Relaxed surfaces of ZrNiAl (P-62m)

Miller indices refer to the conventional cell with roughly a = 6.9 Å, c = 3.5 Å. A slab's termination, or an adsorbate's site, needn't be the most stable one. Unless it was free, the lattice is the bulk crystal's, which may come from another functional.

A (11-21) slab (15 Al, 15 Ni and 15 Zr atoms), relaxed in r2SCAN+rVV10 with the first 15 atoms held:
45
Lattice="7.6932 0 0 -1.5048 7.5446 0 0 0 25.9867" pbc="T T F"
Zr 5.882 3.332 10.947
Zr 2.118 6.42 10.947
Ni 3.847 1.563 11.169
Ni 0.781 4.078 11.169
Ni 0 0 12.388
Al 4.647 5.666 12.379
Zr 2.816 3.433 12.831
Al 2.302 0.48 13.003
Al 0.02 2.351 13.003
Zr 5.184 0.779 13.387
Zr -0.25 5.236 13.387
Ni 5.408 3.467 13.608
Ni 2.342 5.981 13.608
Al 0.02 0.024 14.818
Ni 1.561 1.903 14.828
Al 1.524 1.858 7.566
Ni 3.022 3.684 7.691
Al 5.378 4.14 8.024
Al 3.008 6.083 8.024
Zr 5.862 7.147 8.046
Zr 4.319 1.4 8.55
Zr 0.528 4.509 8.55
Ni 6.927 2.15 8.748
Ni 0.754 7.214 8.748
Ni 4.602 5.611 9.919
Al 3.067 3.739 9.982
Zr 1.227 1.496 10.4
Al 6.151 0.422 10.573
Al -0.79 6.115 10.573
Zr 4.387 5.348 15.311
Al 3.855 2.411 15.429
Al 1.61 4.252 15.429
Zr 6.743 2.735 15.841
Zr 1.363 7.148 15.841
Ni 5.432 0.396 16.093
Ni -0.674 5.405 16.093
Ni 3.176 3.872 17.28
Al 1.646 2.007 17.387
Zr 6.03 7.352 17.606
Al 5.431 4.434 18.001
Al 3.286 6.193 18.001
Zr 4.423 1.58 18.157
Zr 0.684 4.647 18.157
Ni 6.96 2.414 18.273
Ni 1.006 7.298 18.273

A (11-20) slab (12 Al, 12 Ni and 12 Zr atoms), relaxed in r2SCAN+rVV10 with the first 13 atoms held:
36
Lattice="3.4656 0 0 0 11.8965 0 0 0 27.8583" pbc="T T F"
Ni 0 0 11.786
Ni 1.733 3.965 11.786
Ni 1.733 7.931 11.786
Zr 0 5.948 12.409
Zr 0 2.434 13.192
Zr 0 9.462 13.192
Al 1.733 0 13.49
Al 1.733 4.473 14.368
Al 1.733 7.424 14.368
Ni 1.733 1.983 15.22
Ni 0 5.948 15.22
Ni 1.733 9.914 15.22
Zr 0 0 15.843
Al 1.733 4.437 7.615
Al 1.733 7.459 7.615
Ni 0 5.948 8.305
Ni 1.733 2.015 8.496
Ni 1.733 9.882 8.496
Zr 0 0 8.91
Zr 0 3.464 9.737
Zr 0 8.433 9.737
Al 1.733 5.948 10.048
Al 1.733 1.435 10.933
Al 1.733 10.462 10.933
Zr 0 3.51 16.62
Zr 0 8.386 16.62
Al 1.733 5.948 16.918
Al 1.733 1.479 17.781
Al 1.733 10.417 17.781
Ni 0 0 18.576
Ni 1.733 3.962 18.712
Ni 1.733 7.934 18.712
Zr 0 5.948 19.217
Zr 0 2.422 19.936
Zr 0 9.474 19.936
Al 1.733 0 20.323

A (0001) slab (9 Al, 9 Ni and 9 Zr atoms), relaxed in r2SCAN+rVV10 with the first 9 atoms held:
27
Lattice="6.8684 0 0 -3.4342 5.9482 0 0 0 23.664" pbc="T T F"
Ni 0 0 10.966
Zr 4.057 0 10.966
Zr 1.406 2.434 10.966
Zr -2.029 3.514 10.966
Al 1.704 0 12.698
Al -0.852 1.475 12.698
Ni 3.434 1.983 12.698
Ni 0 3.965 12.698
Al 2.582 4.473 12.698
Ni 0 0 7.491
Zr 4.122 0 7.579
Zr 1.373 2.379 7.579
Zr -2.061 3.57 7.579
Ni 3.434 1.983 9.092
Ni 0 3.965 9.092
Al 1.697 0 9.195
Al -0.848 1.47 9.195
Al 2.586 4.479 9.195
Ni 0 0 14.486
Zr 4.079 0 14.461
Zr 1.395 2.416 14.461
Zr -2.039 3.532 14.461
Ni 3.434 1.983 16.044
Ni 0 3.965 16.044
Al 1.771 0 16.156
Al -0.886 1.534 16.156
Al 2.549 4.414 16.156

A (10-11) slab (12 Al, 12 Ni and 12 Zr atoms), relaxed in r2SCAN+rVV10 with the first 14 atoms held:
36
Lattice="6.8684 0 0 3.4342 6.8842 0 0 0 26.7061" pbc="T T F"
Al 9.451 6.482 11.237
Ni 6.868 6.043 11.493
Zr 4.057 1.745 11.992
Ni 6.868 1.745 11.992
Ni 3.434 4.33 12.491
Al 6.017 3.892 12.746
Zr 4.84 6.525 13.217
Al 1.704 2.617 13.489
Zr 8.274 5.593 13.761
Al 6.017 1.342 14.232
Ni 3.434 0.904 14.487
Zr 4.057 3.489 14.986
Ni 6.868 3.489 14.986
Ni 3.434 6.075 15.485
Al 5.208 5.999 7.692
Zr 1.425 2.099 7.949
Al 2.622 4.749 8.292
Ni 6.974 4.339 8.609
Zr 4.101 0.008 9.007
Ni 6.838 0.025 8.952
Al 5.963 2.176 9.647
Ni 3.38 2.565 9.555
Zr 4.821 4.735 10.234
Al 1.694 0.814 10.492
Zr 8.245 3.843 10.773
Al 6.046 5.651 15.761
Zr 1.386 1.412 16.188
Al 8.571 4.425 16.453
Zr 4.85 0.493 16.802
Al 5.944 3.14 17.337
Ni 3.37 2.709 17.48
Zr 4.076 5.291 17.904
Ni 6.921 5.287 18.01
Ni 7.056 1.066 18.34
Al 2.61 0.507 18.706
Zr 8.259 3.22 18.987

A (20-21) slab (15 Al, 15 Ni and 15 Zr atoms), relaxed in r2SCAN+rVV10 with the first 16 atoms held:
45
Lattice="6.8684 0 0 3.4342 9.1336 0 0 0 25.5659" pbc="T T F"
Al 6.017 0.354 10.877
Zr 4.057 2.63 10.885
Ni 6.868 2.63 10.885
Al 6.017 4.906 10.894
Ni 3.434 0.024 11.262
Zr 8.274 6.845 11.295
Al 1.704 3.945 12.014
Zr 1.406 1.045 12.733
Ni 3.434 7.866 12.766
Al 6.017 2.984 13.134
Zr 4.057 5.26 13.142
Ni 6.868 5.26 13.142
Al 6.017 7.536 13.151
Ni 3.434 2.654 13.519
Zr 4.84 0.342 13.552
Al 8.572 6.575 14.271
Al 5.013 7.691 7.715
Zr 4.91 4.819 8.348
Al 6.034 2.146 8.501
Ni 3.521 2.564 8.518
Al 2.555 6.726 8.507
Ni 10.183 8.972 8.697
Zr 7.492 9.078 8.709
Ni 6.868 6.48 8.959
Zr 8.256 4.144 9.07
Al 1.651 1.243 9.643
Ni 3.432 5.149 10.456
Zr 4.803 7.519 10.537
Zr 1.431 3.728 14.988
Ni 6.884 1.465 15.086
Al 6.037 5.693 15.317
Al 2.599 1.088 15.419
Zr 4.04 8 15.375
Ni 6.888 7.956 15.417
Ni 3.45 5.451 15.846
Zr 4.796 3.078 15.857
Al 5.096 0.202 16.665
Ni 6.923 4.149 17.138
Zr 8.255 6.447 17.217
Zr 0.614 1.568 17.58
Ni 3.358 1.678 17.583
Al 6.037 8.462 17.729
Al 2.529 3.877 17.786
Ni 3.552 8.012 17.753
Zr 4.955 5.711 17.876
